Relaxed structures from a DFT study of the gas-phase ligand exchange MoO2Cl2 + SiH3N(CH3)2 → MoO2(N(CH3)2)Cl + SiH3Cl

They can include metastable forms and fragments. Learned potentials proposed many of the starting structures.

The reactants' complex (2 C, 2 Cl, 9 H, 1 Mo, 1 N, 2 O and 1 Si atoms, singlet), relaxed in ωB97X-D3(BJ):
18
pbc="F F F"
Mo -1.344 -0.424 -1.436
Cl -2.601 0.825 0.096
Cl -3.215 -0.629 -2.73
O -0.257 0.242 -2.513
O -0.938 -2.013 -1.142
C 1.464 -0.725 -0.204
H 2.31 -0.443 0.442
H 1.241 -1.791 -0.067
H 1.734 -0.555 -1.256
N 0.265 0.089 0.134
C 0.625 1.526 0.063
H 1.011 1.751 -0.941
H -0.262 2.141 0.255
H 1.402 1.765 0.809
Si -0.294 -0.348 1.795
H 0.944 -0.739 2.518
H -1.209 -1.501 1.711
H -0.876 0.829 2.465
